Relaxed crystal structures

Sr5PbNb36O96 (C2), relaxed in r2SCAN:
{"group": "C2", "cell": {"a": 18.736, "b": 14.826, "c": 12.908, "beta": 93.54}, "sites": [["Sr", "2a", 0, 0, 0], ["Sr", "4c", 0.1664, 0.4999, 0.3336], ["Sr", "4c", 0.1668, 0, 0.8336], ["Pb", "2b", 0, 0.497, 0.5], ["Nb", "4c", 0.0129, 0.4159, 0.8018], ["Nb", "4c", 0.0127, 0.9157, 0.3017], ["Nb", "4c", 0.0184, 0.1627, 0.7996], ["Nb", "4c", 0.0182, 0.6633, 0.2995], ["Nb", "4c", 0.0833, 0.0953, 0.4167], ["Nb", "4c", 0.0834, 0.5959, 0.9166], ["Nb", "4c", 0.0832, 0.8102, 0.9167], ["Nb", "4c", 0.0838, 0.3091, 0.4164], ["Nb", "4c", 0.1483, 0.1628, 0.034], ["Nb", "4c", 0.1488, 0.6632, 0.5341], ["Nb", "4c", 0.1538, 0.4157, 0.0316], ["Nb", "4c", 0.1541, 0.9161, 0.5318], ["Nb", "4c", 0.1794, 0.9158, 0.1349], ["Nb", "4c", 0.1796, 0.4157, 0.6354], ["Nb", "4c", 0.1852, 0.1628, 0.633], ["Nb", "4c", 0.1848, 0.6628, 0.1327], ["Nb", "4c", 0.2499, 0.0958, 0.2499], ["Nb", "4c", 0.2499, 0.8102, 0.7504], ["O", "2a", 0, 0.6013, 0], ["O", "2a", 0, 0.8242, 0], ["O", "2b", 0, 0.1016, 0.5], ["O", "2b", 0, 0.3229, 0.5], ["O", "4c", 0.0175, 0.0549, 0.2887], ["O", "4c", 0.0183, 0.5552, 0.7877], ["O", "4c", 0.032, 0.2862, 0.8195], ["O", "4c", 0.0337, 0.7868, 0.3175], ["O", "4c", 0.0412, 0.4142, 0.3309], ["O", "4c", 0.0415, 0.9148, 0.8311], ["O", "4c", 0.0423, 0.7117, 0.8341], ["O", "4c", 0.0426, 0.2111, 0.3333], ["O", "4c", 0.0569, 0.1412, 0.1142], ["O", "4c", 0.0577, 0.6459, 0.6151], ["O", "4c", 0.065, 0.4172, 0.1233], ["O", "4c", 0.065, 0.9151, 0.6229], ["O", "4c", 0.0833, 0.1126, 0.9167], ["O", "4c", 0.0834, 0.4579, 0.9167], ["O", "4c", 0.0834, 0.9576, 0.4165], ["O", "4c", 0.0835, 0.6145, 0.4163], ["O", "4c", 0.1012, 0.9177, 0.2091], ["O", "4c", 0.1019, 0.4151, 0.7108], ["O", "4c", 0.1099, 0.1424, 0.7195], ["O", "4c", 0.1097, 0.6413, 0.2186], ["O", "4c", 0.1244, 0.2112, 0.4997], ["O", "4c", 0.1241, 0.7117, 0.9998], ["O", "4c", 0.1259, 0.4141, 0.5022], ["O", "4c", 0.1257, 0.9149, 0.0018], ["O", "4c", 0.1338, 0.2865, 0.0147], ["O", "4c", 0.1355, 0.7867, 0.5134], ["O", "4c", 0.1482, 0.055, 0.5454], ["O", "4c", 0.149, 0.5552, 0.0445], ["O", "4c", 0.1667, 0.1012, 0.3334], ["O", "4c", 0.1666, 0.3238, 0.3334], ["O", "4c", 0.1667, 0.6019, 0.8333], ["O", "4c", 0.1668, 0.8236, 0.8333], ["O", "4c", 0.184, 0.5551, 0.6224], ["O", "4c", 0.1849, 0.0553, 0.1215], ["O", "4c", 0.1988, 0.7865, 0.1526], ["O", "4c", 0.1999, 0.2863, 0.6517], ["O", "4c", 0.2076, 0.4149, 0.1646], ["O", "4c", 0.2079, 0.9149, 0.6648], ["O", "4c", 0.209, 0.2116, 0.167], ["O", "4c", 0.2097, 0.7116, 0.6667], ["O", "4c", 0.2234, 0.1423, 0.9474], ["O", "4c", 0.2239, 0.6406, 0.4476], ["O", "4c", 0.2318, 0.4162, 0.9568], ["O", "4c", 0.2321, 0.9178, 0.4569], ["O", "4c", 0.2499, 0.6126, 0.2499], ["O", "4c", 0.2499, 0.9577, 0.2499]]}

Sr5ZnNb36O96 (C2), relaxed in r2SCAN:
{"group": "C2", "cell": {"a": 18.687, "b": 14.82, "c": 12.882, "beta": 93.49}, "sites": [["Sr", "2a", 0, 0, 0], ["Sr", "4c", 0.163, 0.5011, 0.3352], ["Sr", "4c", 0.1675, 0.0004, 0.8347], ["Zn", "2b", 0, 0.4456, 0.5], ["Nb", "4c", 0.013, 0.4168, 0.7964], ["Nb", "4c", 0.0128, 0.9133, 0.3027], ["Nb", "4c", 0.0179, 0.6626, 0.3035], ["Nb", "4c", 0.0188, 0.1622, 0.8], ["Nb", "4c", 0.0824, 0.8094, 0.9164], ["Nb", "4c", 0.0833, 0.0925, 0.4166], ["Nb", "4c", 0.0829, 0.5957, 0.9162], ["Nb", "4c", 0.0852, 0.3038, 0.4161], ["Nb", "4c", 0.1478, 0.1629, 0.0348], ["Nb", "4c", 0.1484, 0.6633, 0.5338], ["Nb", "4c", 0.1517, 0.415, 0.0306], ["Nb", "4c", 0.1565, 0.916, 0.5327], ["Nb", "4c", 0.1784, 0.4163, 0.6356], ["Nb", "4c", 0.1793, 0.9156, 0.135], ["Nb", "4c", 0.1836, 0.6626, 0.1326], ["Nb", "4c", 0.1874, 0.1624, 0.6336], ["Nb", "4c", 0.249, 0.8107, 0.7526], ["Nb", "4c", 0.2498, 0.0957, 0.2502], ["O", "2a", 0, 0.6033, 0], ["O", "2a", 0, 0.8268, 0], ["O", "2b", 0, 0.1016, 0.5], ["O", "2b", 0, 0.3071, 0.5], ["O", "4c", 0.0156, 0.0535, 0.2911], ["O", "4c", 0.0209, 0.5553, 0.7836], ["O", "4c", 0.0281, 0.2858, 0.8207], ["O", "4c", 0.0303, 0.4167, 0.3446], ["O", "4c", 0.0382, 0.7866, 0.3142], ["O", "4c", 0.0411, 0.7115, 0.8355], ["O", "4c", 0.0442, 0.2098, 0.3315], ["O", "4c", 0.0441, 0.9136, 0.8286], ["O", "4c", 0.0569, 0.1368, 0.1146], ["O", "4c", 0.0617, 0.6591, 0.6191], ["O", "4c", 0.0635, 0.9095, 0.618], ["O", "4c", 0.07, 0.4209, 0.1389], ["O", "4c", 0.077, 0.4577, 0.9217], ["O", "4c", 0.0803, 0.6154, 0.4199], ["O", "4c", 0.0836, 0.1119, 0.9168], ["O", "4c", 0.0869, 0.9555, 0.4141], ["O", "4c", 0.0981, 0.9212, 0.2027], ["O", "4c", 0.11, 0.4091, 0.7272], ["O", "4c", 0.1096, 0.6375, 0.2187], ["O", "4c", 0.1105, 0.1455, 0.7198], ["O", "4c", 0.1117, 0.4173, 0.5125], ["O", "4c", 0.1237, 0.7116, 0.0005], ["O", "4c", 0.1272, 0.2095, 0.4984], ["O", "4c", 0.1294, 0.2865, 0.0176], ["O", "4c", 0.1288, 0.9136, 0.9991], ["O", "4c", 0.1414, 0.7872, 0.5077], ["O", "4c", 0.1466, 0.0538, 0.5474], ["O", "4c", 0.1498, 0.5547, 0.0426], ["O", "4c", 0.1646, 0.3309, 0.3359], ["O", "4c", 0.1661, 0.1006, 0.3337], ["O", "4c", 0.1671, 0.602, 0.8336], ["O", "4c", 0.1671, 0.8188, 0.8322], ["O", "4c", 0.1816, 0.5552, 0.6247], ["O", "4c", 0.1867, 0.0551, 0.1199], ["O", "4c", 0.1964, 0.7864, 0.1557], ["O", "4c", 0.2027, 0.2863, 0.6464], ["O", "4c", 0.206, 0.9149, 0.6683], ["O", "4c", 0.2066, 0.2119, 0.1687], ["O", "4c", 0.2097, 0.4133, 0.1615], ["O", "4c", 0.213, 0.7118, 0.6645], ["O", "4c", 0.2233, 0.146, 0.9477], ["O", "4c", 0.2233, 0.6344, 0.4462], ["O", "4c", 0.2275, 0.4135, 0.9512], ["O", "4c", 0.2403, 0.9221, 0.4688], ["O", "4c", 0.2461, 0.9578, 0.2547], ["O", "4c", 0.2496, 0.6115, 0.2489]]}

Sr5SnNb36O96 (C2), relaxed in r2SCAN:
{"group": "C2", "cell": {"a": 18.746, "b": 14.835, "c": 12.908, "beta": 93.63}, "sites": [["Sr", "2a", 0, 0, 0], ["Sr", "4c", 0.1654, 0.4998, 0.3334], ["Sr", "4c", 0.1672, 0.0002, 0.8349], ["Sn", "2b", 0, 0.471, 0.5], ["Nb", "4c", 0.0127, 0.4154, 0.8008], ["Nb", "4c", 0.0127, 0.9136, 0.3023], ["Nb", "4c", 0.0173, 0.6625, 0.3025], ["Nb", "4c", 0.0185, 0.1616, 0.7999], ["Nb", "4c", 0.0822, 0.8094, 0.917], ["Nb", "4c", 0.083, 0.0931, 0.4168], ["Nb", "4c", 0.0833, 0.5955, 0.916], ["Nb", "4c", 0.0865, 0.3054, 0.4142], ["Nb", "4c", 0.1484, 0.1626, 0.0342], ["Nb", "4c", 0.1491, 0.6628, 0.5328], ["Nb", "4c", 0.1534, 0.4152, 0.031], ["Nb", "4c", 0.155, 0.9156, 0.5322], ["Nb", "4c", 0.179, 0.9153, 0.135], ["Nb", "4c", 0.1796, 0.4151, 0.6356], ["Nb", "4c", 0.1838, 0.6625, 0.1328], ["Nb", "4c", 0.1858, 0.1618, 0.6337], ["Nb", "4c", 0.2479, 0.8097, 0.7526], ["Nb", "4c", 0.2499, 0.0955, 0.2504], ["O", "2a", 0, 0.6005, 0], ["O", "2a", 0, 0.8249, 0], ["O", "2b", 0, 0.1003, 0.5], ["O", "2b", 0, 0.3248, 0.5], ["O", "4c", 0.0164, 0.0536, 0.2896], ["O", "4c", 0.0193, 0.5549, 0.785], ["O", "4c", 0.0302, 0.2855, 0.82], ["O", "4c", 0.0364, 0.7868, 0.3143], ["O", "4c", 0.039, 0.4133, 0.3341], ["O", "4c", 0.0423, 0.2094, 0.3336], ["O", "4c", 0.0419, 0.7113, 0.8352], ["O", "4c", 0.0428, 0.9135, 0.8302], ["O", "4c", 0.0569, 0.1392, 0.1148], ["O", "4c", 0.06, 0.6553, 0.6172], ["O", "4c", 0.0644, 0.9112, 0.6212], ["O", "4c", 0.0664, 0.4191, 0.1271], ["O", "4c", 0.0819, 0.4573, 0.9172], ["O", "4c", 0.0832, 0.1117, 0.9171], ["O", "4c", 0.0839, 0.618, 0.416], ["O", "4c", 0.0844, 0.956, 0.4157], ["O", "4c", 0.0997, 0.92, 0.2061], ["O", "4c", 0.1035, 0.4126, 0.7137], ["O", "4c", 0.1103, 0.1429, 0.7203], ["O", "4c", 0.1098, 0.639, 0.2169], ["O", "4c", 0.1229, 0.4134, 0.5039], ["O", "4c", 0.1243, 0.2095, 0.5002], ["O", "4c", 0.1239, 0.7113, 0.9998], ["O", "4c", 0.1266, 0.9138, 0.0007], ["O", "4c", 0.1323, 0.2863, 0.0158], ["O", "4c", 0.1394, 0.7867, 0.5104], ["O", "4c", 0.1469, 0.0538, 0.5469], ["O", "4c", 0.1498, 0.5546, 0.0428], ["O", "4c", 0.1664, 0.1003, 0.3339], ["O", "4c", 0.1659, 0.3248, 0.3339], ["O", "4c", 0.1668, 0.6018, 0.833], ["O", "4c", 0.167, 0.8215, 0.8334], ["O", "4c", 0.1826, 0.5549, 0.6232], ["O", "4c", 0.1857, 0.055, 0.1211], ["O", "4c", 0.1974, 0.7864, 0.154], ["O", "4c", 0.2011, 0.2856, 0.6497], ["O", "4c", 0.2081, 0.2114, 0.1676], ["O", "4c", 0.2079, 0.4137, 0.164], ["O", "4c", 0.2076, 0.9142, 0.6662], ["O", "4c", 0.2113, 0.7114, 0.6659], ["O", "4c", 0.223, 0.1435, 0.9477], ["O", "4c", 0.225, 0.6371, 0.4476], ["O", "4c", 0.2309, 0.4148, 0.9556], ["O", "4c", 0.2345, 0.9206, 0.4606], ["O", "4c", 0.2488, 0.9573, 0.2513], ["O", "4c", 0.2498, 0.6116, 0.2493]]}

Sr5CaNb36O96 (C2), relaxed in r2SCAN:
{"group": "C2", "cell": {"a": 18.724, "b": 14.779, "c": 12.902, "beta": 93.46}, "sites": [["Sr", "2a", 0, 0, 0], ["Sr", "4c", 0.1665, 0, 0.8327], ["Sr", "4c", 0.1657, 0.5005, 0.3332], ["Ca", "2b", 0, 0.4987, 0.5], ["Nb", "4c", 0.0133, 0.4161, 0.7999], ["Nb", "4c", 0.0134, 0.9152, 0.3013], ["Nb", "4c", 0.027, 0.163, 0.7904], ["Nb", "4c", 0.0265, 0.6616, 0.2921], ["Nb", "4c", 0.0834, 0.0961, 0.4167], ["Nb", "4c", 0.083, 0.3111, 0.4173], ["Nb", "4c", 0.0833, 0.5958, 0.9171], ["Nb", "4c", 0.0832, 0.8099, 0.9164], ["Nb", "4c", 0.1392, 0.1627, 0.0423], ["Nb", "4c", 0.1394, 0.6612, 0.5423], ["Nb", "4c", 0.1531, 0.4155, 0.0323], ["Nb", "4c", 0.1532, 0.9148, 0.5321], ["Nb", "4c", 0.1801, 0.4158, 0.6347], ["Nb", "4c", 0.1799, 0.9155, 0.1342], ["Nb", "4c", 0.1939, 0.1626, 0.624], ["Nb", "4c", 0.1937, 0.6626, 0.1245], ["Nb", "4c", 0.2497, 0.096, 0.2495], ["Nb", "4c", 0.2499, 0.8104, 0.75], ["O", "2a", 0, 0.6032, 0], ["O", "2a", 0, 0.8242, 0], ["O", "2b", 0, 0.1016, 0.5], ["O", "2b", 0, 0.3262, 0.5], ["O", "4c", 0.0186, 0.0552, 0.2883], ["O", "4c", 0.019, 0.5552, 0.7889], ["O", "4c", 0.0338, 0.2863, 0.8177], ["O", "4c", 0.0337, 0.7855, 0.3187], ["O", "4c", 0.0379, 0.418, 0.3346], ["O", "4c", 0.0412, 0.2126, 0.335], ["O", "4c", 0.0413, 0.9151, 0.8309], ["O", "4c", 0.0419, 0.7118, 0.8337], ["O", "4c", 0.0565, 0.1414, 0.1142], ["O", "4c", 0.0571, 0.6382, 0.6147], ["O", "4c", 0.0645, 0.9167, 0.6235], ["O", "4c", 0.0661, 0.4159, 0.1277], ["O", "4c", 0.0811, 0.6092, 0.4187], ["O", "4c", 0.0817, 0.4578, 0.9188], ["O", "4c", 0.0835, 0.1126, 0.9164], ["O", "4c", 0.0838, 0.9574, 0.4162], ["O", "4c", 0.1013, 0.9157, 0.2084], ["O", "4c", 0.1049, 0.4146, 0.7151], ["O", "4c", 0.1101, 0.142, 0.7187], ["O", "4c", 0.1098, 0.6411, 0.221], ["O", "4c", 0.123, 0.4178, 0.5047], ["O", "4c", 0.1248, 0.2125, 0.4993], ["O", "4c", 0.125, 0.712, 0.9993], ["O", "4c", 0.1262, 0.9152, 0.0012], ["O", "4c", 0.1315, 0.7852, 0.5166], ["O", "4c", 0.1316, 0.2864, 0.0158], ["O", "4c", 0.148, 0.5552, 0.0459], ["O", "4c", 0.1485, 0.0552, 0.5446], ["O", "4c", 0.1661, 0.1026, 0.3329], ["O", "4c", 0.1655, 0.3265, 0.3338], ["O", "4c", 0.167, 0.6015, 0.8338], ["O", "4c", 0.1668, 0.8234, 0.8327], ["O", "4c", 0.185, 0.0552, 0.1207], ["O", "4c", 0.1861, 0.555, 0.622], ["O", "4c", 0.2008, 0.7862, 0.1514], ["O", "4c", 0.2018, 0.286, 0.6498], ["O", "4c", 0.2077, 0.2122, 0.1678], ["O", "4c", 0.2085, 0.4152, 0.164], ["O", "4c", 0.2076, 0.9151, 0.6645], ["O", "4c", 0.2088, 0.7118, 0.6672], ["O", "4c", 0.2222, 0.6407, 0.4468], ["O", "4c", 0.2236, 0.1423, 0.9475], ["O", "4c", 0.2304, 0.4159, 0.9556], ["O", "4c", 0.2318, 0.9147, 0.4582], ["O", "4c", 0.2485, 0.958, 0.2508], ["O", "4c", 0.25, 0.1124, 0.7499]]}

Sr5CdNb36O96 (C2), relaxed in r2SCAN:
{"group": "C2", "cell": {"a": 18.709, "b": 14.786, "c": 12.892, "beta": 93.43}, "sites": [["Sr", "2a", 0, 0, 0], ["Sr", "4c", 0.1646, 0.5009, 0.3348], ["Sr", "4c", 0.1666, 0, 0.8329], ["Cd", "2b", 0, 0.4958, 0.5], ["Nb", "4c", 0.0134, 0.417, 0.7986], ["Nb", "4c", 0.0134, 0.9154, 0.3015], ["Nb", "4c", 0.0264, 0.6626, 0.2923], ["Nb", "4c", 0.0269, 0.1636, 0.7907], ["Nb", "4c", 0.0835, 0.0957, 0.4167], ["Nb", "4c", 0.083, 0.3099, 0.4179], ["Nb", "4c", 0.0832, 0.5959, 0.9171], ["Nb", "4c", 0.0832, 0.8099, 0.9163], ["Nb", "4c", 0.1392, 0.1626, 0.0425], ["Nb", "4c", 0.1399, 0.6619, 0.5432], ["Nb", "4c", 0.1524, 0.4153, 0.0321], ["Nb", "4c", 0.1541, 0.9148, 0.5321], ["Nb", "4c", 0.18, 0.4155, 0.6356], ["Nb", "4c", 0.1798, 0.9155, 0.134], ["Nb", "4c", 0.1933, 0.6624, 0.1249], ["Nb", "4c", 0.1945, 0.1622, 0.6241], ["Nb", "4c", 0.2496, 0.0961, 0.2494], ["Nb", "4c", 0.2498, 0.3109, 0.2496], ["O", "2a", 0, 0.6036, 0], ["O", "2a", 0, 0.8258, 0], ["O", "2b", 0, 0.1021, 0.5], ["O", "2b", 0, 0.3178, 0.5], ["O", "4c", 0.0173, 0.0549, 0.2896], ["O", "4c", 0.0202, 0.5553, 0.7872], ["O", "4c", 0.0321, 0.2863, 0.8192], ["O", "4c", 0.0347, 0.4183, 0.3384], ["O", "4c", 0.0371, 0.7862, 0.3164], ["O", "4c", 0.0406, 0.712, 0.8347], ["O", "4c", 0.0422, 0.2121, 0.3337], ["O", "4c", 0.0423, 0.915, 0.8298], ["O", "4c", 0.0567, 0.1395, 0.1146], ["O", "4c", 0.0596, 0.6495, 0.6201], ["O", "4c", 0.0636, 0.9132, 0.6209], ["O", "4c", 0.0678, 0.4176, 0.1326], ["O", "4c", 0.077, 0.6071, 0.4226], ["O", "4c", 0.0797, 0.458, 0.9208], ["O", "4c", 0.0836, 0.1126, 0.9164], ["O", "4c", 0.0851, 0.9572, 0.4155], ["O", "4c", 0.1002, 0.9186, 0.2057], ["O", "4c", 0.1078, 0.4112, 0.7212], ["O", "4c", 0.1104, 0.1446, 0.7189], ["O", "4c", 0.1104, 0.6386, 0.2232], ["O", "4c", 0.1195, 0.4175, 0.5081], ["O", "4c", 0.1245, 0.712, 0.9998], ["O", "4c", 0.1262, 0.2121, 0.4984], ["O", "4c", 0.1273, 0.915, 0], ["O", "4c", 0.13, 0.2865, 0.0172], ["O", "4c", 0.1356, 0.7856, 0.5124], ["O", "4c", 0.1476, 0.0553, 0.5459], ["O", "4c", 0.1484, 0.5553, 0.0455], ["O", "4c", 0.165, 0.3289, 0.3341], ["O", "4c", 0.1661, 0.1019, 0.3329], ["O", "4c", 0.167, 0.602, 0.8341], ["O", "4c", 0.1667, 0.8216, 0.8322], ["O", "4c", 0.1842, 0.555, 0.6237], ["O", "4c", 0.1861, 0.0554, 0.1195], ["O", "4c", 0.199, 0.7862, 0.1529], ["O", "4c", 0.2039, 0.286, 0.6471], ["O", "4c", 0.2071, 0.2124, 0.1683], ["O", "4c", 0.2066, 0.9151, 0.6657], ["O", "4c", 0.2094, 0.415, 0.1629], ["O", "4c", 0.2104, 0.7119, 0.6662], ["O", "4c", 0.2212, 0.6374, 0.4454], ["O", "4c", 0.2238, 0.1443, 0.9472], ["O", "4c", 0.2289, 0.4146, 0.9536], ["O", "4c", 0.2346, 0.9189, 0.4619], ["O", "4c", 0.2472, 0.9582, 0.252], ["O", "4c", 0.2497, 0.112, 0.7502]]}

BaSr5Nb36O96 (C2), relaxed in r2SCAN:
{"group": "C2", "cell": {"a": 18.752, "b": 14.863, "c": 12.896, "beta": 93.66}, "sites": [["Ba", "2a", 0, 0, 0], ["Sr", "2b", 0, 0.4994, 0.5], ["Sr", "4c", 0.1671, 0.4994, 0.3344], ["Sr", "4c", 0.1678, 0.999, 0.8339], ["Nb", "4c", 0.013, 0.4156, 0.801], ["Nb", "4c", 0.0133, 0.9146, 0.3022], ["Nb", "4c", 0.0275, 0.6623, 0.291], ["Nb", "4c", 0.0281, 0.1642, 0.7887], ["Nb", "4c", 0.0833, 0.0952, 0.4161], ["Nb", "4c", 0.0832, 0.5946, 0.9167], ["Nb", "4c", 0.0835, 0.3097, 0.4171], ["Nb", "4c", 0.0837, 0.8077, 0.916], ["Nb", "4c", 0.1396, 0.1647, 0.0435], ["Nb", "4c", 0.1398, 0.6625, 0.5434], ["Nb", "4c", 0.1534, 0.9151, 0.5319], ["Nb", "4c", 0.1538, 0.4161, 0.0322], ["Nb", "4c", 0.1802, 0.4152, 0.6349], ["Nb", "4c", 0.1797, 0.9147, 0.1344], ["Nb", "4c", 0.194, 0.1628, 0.6231], ["Nb", "4c", 0.1939, 0.6626, 0.1239], ["Nb", "4c", 0.2495, 0.095, 0.2493], ["Nb", "4c", 0.2498, 0.8092, 0.7498], ["O", "2a", 0, 0.601, 0], ["O", "2a", 0, 0.8197, 0], ["O", "2b", 0, 0.0993, 0.5], ["O", "2b", 0, 0.3232, 0.5], ["O", "4c", 0.0177, 0.0544, 0.2861], ["O", "4c", 0.0182, 0.5542, 0.7874], ["O", "4c", 0.0347, 0.786, 0.317], ["O", "4c", 0.0356, 0.2872, 0.8151], ["O", "4c", 0.0414, 0.2109, 0.3352], ["O", "4c", 0.0409, 0.4144, 0.3318], ["O", "4c", 0.0424, 0.7096, 0.8334], ["O", "4c", 0.0444, 0.9106, 0.8277], ["O", "4c", 0.0569, 0.1481, 0.1147], ["O", "4c", 0.0572, 0.6419, 0.6144], ["O", "4c", 0.0626, 0.9162, 0.6194], ["O", "4c", 0.0645, 0.4146, 0.1236], ["O", "4c", 0.0829, 0.4577, 0.9171], ["O", "4c", 0.0832, 0.612, 0.417], ["O", "4c", 0.0851, 0.9574, 0.4142], ["O", "4c", 0.0855, 0.1166, 0.9147], ["O", "4c", 0.0991, 0.917, 0.2038], ["O", "4c", 0.103, 0.4167, 0.7107], ["O", "4c", 0.1101, 0.1425, 0.7168], ["O", "4c", 0.1096, 0.6418, 0.2195], ["O", "4c", 0.125, 0.2107, 0.4987], ["O", "4c", 0.1251, 0.4142, 0.5028], ["O", "4c", 0.1253, 0.7098, 0.9987], ["O", "4c", 0.1285, 0.9106, 0.9993], ["O", "4c", 0.133, 0.7859, 0.5165], ["O", "4c", 0.1342, 0.2876, 0.0147], ["O", "4c", 0.1484, 0.0544, 0.545], ["O", "4c", 0.1477, 0.5544, 0.0468], ["O", "4c", 0.1662, 0.1013, 0.3328], ["O", "4c", 0.1666, 0.3239, 0.3342], ["O", "4c", 0.1674, 0.5998, 0.8338], ["O", "4c", 0.168, 0.8201, 0.833], ["O", "4c", 0.1835, 0.0546, 0.1203], ["O", "4c", 0.1854, 0.5544, 0.6216], ["O", "4c", 0.2004, 0.7863, 0.1514], ["O", "4c", 0.2012, 0.2861, 0.6498], ["O", "4c", 0.2065, 0.914, 0.6656], ["O", "4c", 0.208, 0.2108, 0.1682], ["O", "4c", 0.2079, 0.4143, 0.1651], ["O", "4c", 0.2091, 0.7103, 0.6673], ["O", "4c", 0.2232, 0.6413, 0.4477], ["O", "4c", 0.2249, 0.1426, 0.9485], ["O", "4c", 0.2309, 0.4184, 0.9561], ["O", "4c", 0.232, 0.916, 0.4589], ["O", "4c", 0.2483, 0.9571, 0.2508], ["O", "4c", 0.2499, 0.1121, 0.7499]]}

Sr5MgNb36O96 (C2), relaxed in r2SCAN:
{"group": "C2", "cell": {"a": 18.696, "b": 14.811, "c": 12.875, "beta": 93.5}, "sites": [["Sr", "2a", 0, 0, 0], ["Sr", "4c", 0.1642, 0.5008, 0.3365], ["Sr", "4c", 0.1672, 0.0002, 0.8344], ["Mg", "2b", 0, 0.4508, 0.5], ["Nb", "4c", 0.0133, 0.4173, 0.7959], ["Nb", "4c", 0.0129, 0.9147, 0.3016], ["Nb", "4c", 0.0272, 0.1632, 0.792], ["Nb", "4c", 0.0279, 0.6633, 0.293], ["Nb", "4c", 0.0829, 0.5954, 0.9165], ["Nb", "4c", 0.0828, 0.8092, 0.9171], ["Nb", "4c", 0.0836, 0.0929, 0.4171], ["Nb", "4c", 0.0846, 0.3049, 0.416], ["Nb", "4c", 0.1385, 0.6621, 0.5429], ["Nb", "4c", 0.1395, 0.1627, 0.0435], ["Nb", "4c", 0.1515, 0.415, 0.0315], ["Nb", "4c", 0.1555, 0.9139, 0.532], ["Nb", "4c", 0.179, 0.4148, 0.6347], ["Nb", "4c", 0.1801, 0.9156, 0.1349], ["Nb", "4c", 0.193, 0.6626, 0.1247], ["Nb", "4c", 0.1951, 0.1615, 0.6242], ["Nb", "4c", 0.2488, 0.8106, 0.7517], ["Nb", "4c", 0.2499, 0.5958, 0.7495], ["O", "2a", 0, 0.6036, 0], ["O", "2a", 0, 0.8267, 0], ["O", "2b", 0, 0.1012, 0.5], ["O", "2b", 0, 0.3123, 0.5], ["O", "4c", 0.0163, 0.0534, 0.2905], ["O", "4c", 0.0209, 0.5553, 0.7843], ["O", "4c", 0.0305, 0.286, 0.8192], ["O", "4c", 0.0303, 0.4173, 0.3446], ["O", "4c", 0.0401, 0.7118, 0.8359], ["O", "4c", 0.0399, 0.7869, 0.3135], ["O", "4c", 0.0431, 0.21, 0.3324], ["O", "4c", 0.0437, 0.914, 0.8292], ["O", "4c", 0.0571, 0.1373, 0.115], ["O", "4c", 0.0598, 0.659, 0.6214], ["O", "4c", 0.063, 0.9097, 0.6188], ["O", "4c", 0.0693, 0.4195, 0.1385], ["O", "4c", 0.0774, 0.4577, 0.9218], ["O", "4c", 0.0789, 0.6128, 0.4209], ["O", "4c", 0.0835, 0.112, 0.917], ["O", "4c", 0.0868, 0.9556, 0.4145], ["O", "4c", 0.0992, 0.9201, 0.2032], ["O", "4c", 0.1103, 0.1455, 0.7198], ["O", "4c", 0.1104, 0.4093, 0.7262], ["O", "4c", 0.1105, 0.6372, 0.2203], ["O", "4c", 0.1126, 0.4171, 0.512], ["O", "4c", 0.1244, 0.7115, 0.0002], ["O", "4c", 0.1267, 0.21, 0.4983], ["O", "4c", 0.1283, 0.2863, 0.0189], ["O", "4c", 0.1287, 0.9137, 0.9995], ["O", "4c", 0.1397, 0.7864, 0.5092], ["O", "4c", 0.1464, 0.0541, 0.5477], ["O", "4c", 0.1491, 0.5547, 0.0438], ["O", "4c", 0.1644, 0.3306, 0.3357], ["O", "4c", 0.1663, 0.1009, 0.3338], ["O", "4c", 0.1669, 0.6021, 0.8338], ["O", "4c", 0.167, 0.8191, 0.8326], ["O", "4c", 0.1814, 0.5553, 0.6239], ["O", "4c", 0.1872, 0.0549, 0.1196], ["O", "4c", 0.1986, 0.786, 0.1539], ["O", "4c", 0.2045, 0.2862, 0.6442], ["O", "4c", 0.2061, 0.2118, 0.1693], ["O", "4c", 0.2058, 0.9142, 0.6678], ["O", "4c", 0.2098, 0.4137, 0.1619], ["O", "4c", 0.2119, 0.7117, 0.6656], ["O", "4c", 0.2234, 0.1452, 0.9475], ["O", "4c", 0.2229, 0.6353, 0.4462], ["O", "4c", 0.2272, 0.4132, 0.9517], ["O", "4c", 0.2391, 0.9229, 0.4684], ["O", "4c", 0.2464, 0.9581, 0.2549], ["O", "4c", 0.2499, 0.1112, 0.7507]]}
